Relaxed structures: Pnma YCuS2(100) on P42/mnm MgH2(110)

3 cells of YCuS2(100) on 4 of MgH2(110), with [001] along [1-10]; the film is strained by +1.4% and +1.4% in the plane and −1.4% along its normal. The learned potential PET-MAD placed the film on the substrate, for up to three pairs of terminations. DFT then relaxed up to 6 Å on each side of the interface, with the rest of the substrate held and the rest of the film rigid, and the same atoms of each slab alone.

The interface (18 Cu, 96 H, 48 Mg, 36 S and 18 Y atoms), relaxed in r2SCAN+rVV10:
216
Lattice="0 6.3181 0 -11.9507 0 0 0 0 51.2" pbc="T T F"
H -11.939 6.309 6.603
H -8.951 6.309 6.603
H -5.964 6.309 6.603
H -2.976 6.309 6.603
Mg -10.447 6.31 7.7
Mg -7.459 6.31 7.7
Mg -4.472 6.31 7.7
Mg -1.484 6.31 7.7
H -10.453 1.965 7.835
H -7.466 1.965 7.835
H -4.478 1.965 7.835
H -1.49 1.965 7.835
H -10.454 4.335 7.814
H -7.466 4.335 7.814
H -4.478 4.335 7.814
H -1.491 4.335 7.814
Mg -11.946 3.152 8.061
Mg -8.959 3.152 8.061
Mg -5.971 3.152 8.061
Mg -2.983 3.152 8.061
H -8.962 6.309 9.117
H -5.975 6.309 9.117
H -2.987 6.309 9.117
H 0.001 6.309 9.117
H -11.949 3.158 9.904
H -8.962 3.158 9.904
H -5.974 3.158 9.904
H -2.986 3.158 9.904
Mg -11.949 6.312 11.033
Mg -8.961 6.312 11.033
Mg -5.973 6.312 11.033
Mg -2.986 6.312 11.033
H -10.456 1.239 11.1
H -7.468 1.239 11.1
H -4.481 1.239 11.1
H -1.493 1.239 11.1
Mg -10.457 3.153 11.139
Mg -7.469 3.153 11.139
Mg -4.482 3.153 11.139
Mg -1.494 3.153 11.139
H -10.456 5.068 11.107
H -7.469 5.068 11.107
H -4.481 5.068 11.107
H -1.493 5.068 11.107
H -8.963 3.159 12.316
H -5.975 3.159 12.316
H -2.988 3.159 12.316
H 0 3.159 12.316
H -8.963 0 13.009
H -5.975 0 13.009
H -2.988 0 13.009
H 0 0 13.009
Mg -10.457 0 14.242
Mg -7.469 0 14.242
Mg -4.481 0 14.242
Mg -1.494 0 14.242
H -10.457 1.926 14.242
H -7.469 1.926 14.242
H -4.481 1.926 14.242
H -1.494 1.926 14.242
Mg -8.963 3.159 14.242
Mg -5.975 3.159 14.242
Mg -2.988 3.159 14.242
Mg 0 3.159 14.242
H -10.457 4.392 14.242
H -7.469 4.392 14.242
H -4.481 4.392 14.242
H -1.494 4.392 14.242
H -8.963 0 15.475
H -5.975 0 15.475
H -2.988 0 15.475
H 0 0 15.475
H -8.963 3.159 16.168
H -5.975 3.159 16.168
H -2.988 3.159 16.168
H 0 3.159 16.168
Mg -8.963 0 17.401
Mg -5.975 0 17.401
Mg -2.988 0 17.401
Mg 0 0 17.401
H -10.457 1.233 17.401
H -7.469 1.233 17.401
H -4.481 1.233 17.401
H -1.494 1.233 17.401
Mg -10.457 3.159 17.401
Mg -7.469 3.159 17.401
Mg -4.481 3.159 17.401
Mg -1.494 3.159 17.401
H -10.457 5.085 17.401
H -7.469 5.085 17.401
H -4.481 5.085 17.401
H -1.494 5.085 17.401
H -8.963 3.159 18.634
H -5.975 3.159 18.634
H -2.988 3.159 18.634
H 0 3.159 18.634
H -8.963 0 19.327
H -5.975 0 19.327
H -2.988 0 19.327
H 0 0 19.327
H -10.457 1.929 20.53
H -7.462 1.924 20.533
H -1.502 1.923 20.533
Mg -5.985 3.154 20.539
Mg -2.979 3.154 20.538
Mg -10.457 0.005 20.558
Mg -7.472 0.001 20.56
Mg -1.491 0 20.56
H -4.481 1.924 20.562
Mg -11.948 3.149 20.58
Mg -8.966 3.149 20.581
H -10.457 4.395 20.578
H -7.47 4.393 20.569
H -4.482 4.385 20.576
H -1.494 4.392 20.568
Mg -4.482 6.316 20.563
H -5.968 0 21.804
H -8.957 0.077 21.755
H -0.007 0.074 21.756
H -2.996 6.314 21.805
H -8.949 3.094 22.513
H -5.993 3.099 22.459
H -2.972 3.1 22.459
H -0.016 3.093 22.514
H -10.457 5.069 23.367
H -7.545 5.058 23.529
H -1.419 5.056 23.54
H -10.457 1.29 23.634
Mg -4.483 3.026 23.589
Mg -11.906 0.002 23.669
Mg -9.008 0.002 23.666
H -4.483 1.128 23.724
H -7.521 1.228 23.74
H -1.446 1.224 23.742
Mg -7.443 3.146 23.742
Mg -1.523 3.141 23.741
Mg -6.02 6.271 23.729
Mg -2.947 6.268 23.73
Mg -10.459 3.202 23.754
H -4.486 5.002 23.832
H -5.801 3.162 25.001
H -3.167 3.164 25.002
H -8.873 3.29 25.065
H -0.098 3.285 25.067
S -10.47 5.943 26.019
S -6.493 5.934 26.14
S -2.497 5.941 26.144
Y -4.492 4.2 26.601
Y -8.483 4.413 27.021
Y -0.508 4.415 27.017
Cu -10.482 0.436 28.149
S -6.493 2.814 28.147
S -2.5 2.819 28.149
Cu -6.503 0.478 28.246
Cu -2.513 0.491 28.249
S -10.472 2.8 28.151
S -4.499 5.863 29.172
Cu -4.517 1.906 29.307
Cu -8.491 1.984 29.271
Cu -0.508 1.983 29.271
S -8.501 5.949 29.277
S -0.498 5.949 29.276
Y -10.474 4.354 30.496
Y -6.466 4.372 30.454
Y -2.53 4.373 30.454
S -8.482 2.853 31.39
S -4.498 2.853 31.39
S -0.514 2.853 31.39
S -10.473 6.012 32.595
S -6.489 6.012 32.595
S -2.506 6.012 32.595
Y -8.481 1.204 33.522
Y -4.498 1.204 33.522
Y -0.514 1.204 33.522
Cu -10.474 5.105 34.695
Cu -6.49 5.105 34.695
Cu -2.506 5.105 34.695
S -10.473 2.75 34.781
S -6.49 2.75 34.781
S -2.506 2.75 34.781
S -8.481 5.926 35.811
S -4.498 5.926 35.811
S -0.514 5.926 35.811
Cu -8.482 3.571 35.897
Cu -4.498 3.571 35.897
Cu -0.514 3.571 35.897
Y -10.473 1.155 37.07
Y -6.489 1.155 37.07
Y -2.506 1.155 37.07
S -8.481 2.664 37.997
S -4.498 2.664 37.997
S -0.514 2.664 37.997
S -10.473 5.823 39.202
S -6.489 5.823 39.202
S -2.506 5.823 39.202
Y -8.48 4.324 40.117
Y -4.497 4.324 40.117
Y -0.513 4.324 40.117
Cu -10.473 0.374 41.336
Cu -6.489 0.374 41.336
Cu -2.506 0.374 41.336
S -10.471 2.72 41.312
S -6.488 2.72 41.312
S -2.504 2.72 41.312
S -8.482 5.888 42.434
S -4.498 5.888 42.434
S -0.514 5.888 42.434
Cu -8.469 1.93 42.549
Cu -4.485 1.93 42.549
Cu -0.502 1.93 42.549
Y -10.469 4.146 43.541
Y -6.485 4.146 43.541
Y -2.502 4.146 43.541
S -8.478 2.888 44.616
S -4.494 2.888 44.616
S -0.51 2.888 44.616

The strained slab of Pnma YCuS2(100) alone (18 Cu, 36 S and 18 Y atoms), relaxed in r2SCAN+rVV10:
72
Lattice="0 6.3181 0 -11.9507 0 0 0 0 32" pbc="T T F"
S -10.478 5.86 6.697
S -6.494 5.859 6.698
S -2.511 5.859 6.697
Y -8.486 4.561 7.744
Y -4.502 4.56 7.744
Y -0.518 4.561 7.744
Cu -10.484 0.469 8.781
Cu -6.498 0.467 8.782
Cu -2.519 0.468 8.78
S -10.477 2.815 8.841
S -6.494 2.814 8.841
S -2.51 2.814 8.841
Cu -8.489 2.029 9.964
Cu -4.506 2.029 9.964
Cu -0.521 2.029 9.964
S -8.485 5.99 9.989
S -4.502 5.989 9.989
S -0.518 5.989 9.989
Y -10.476 4.379 11.177
Y -6.493 4.379 11.176
Y -2.509 4.379 11.177
S -8.484 2.88 12.096
S -4.501 2.88 12.096
S -0.517 2.88 12.096
S -10.475 6.039 13.301
S -6.492 6.039 13.301
S -2.508 6.039 13.301
Y -8.484 1.23 14.228
Y -4.5 1.23 14.228
Y -0.516 1.23 14.228
Cu -10.476 5.131 15.401
Cu -6.492 5.131 15.401
Cu -2.509 5.131 15.401
S -10.476 2.777 15.487
S -6.492 2.777 15.487
S -2.509 2.777 15.487
S -8.484 5.952 16.517
S -4.5 5.952 16.517
S -0.517 5.952 16.517
Cu -8.484 3.597 16.603
Cu -4.5 3.597 16.603
Cu -0.517 3.597 16.603
Y -10.475 1.181 17.776
Y -6.492 1.181 17.776
Y -2.508 1.181 17.776
S -8.484 2.69 18.704
S -4.5 2.69 18.704
S -0.516 2.69 18.704
S -10.476 5.85 19.908
S -6.492 5.85 19.908
S -2.509 5.85 19.908
Y -8.483 4.35 20.824
Y -4.499 4.35 20.824
Y -0.516 4.35 20.824
Cu -10.475 0.4 22.042
Cu -6.492 0.4 22.042
Cu -2.508 0.4 22.042
S -10.474 2.746 22.019
S -6.49 2.746 22.019
S -2.507 2.746 22.019
S -8.484 5.915 23.141
S -4.501 5.915 23.141
S -0.517 5.915 23.141
Cu -8.472 1.957 23.256
Cu -4.488 1.957 23.256
Cu -0.504 1.957 23.256
Y -10.471 4.173 24.247
Y -6.488 4.173 24.247
Y -2.504 4.173 24.247
S -8.48 2.914 25.323
S -4.497 2.914 25.323
S -0.513 2.914 25.323
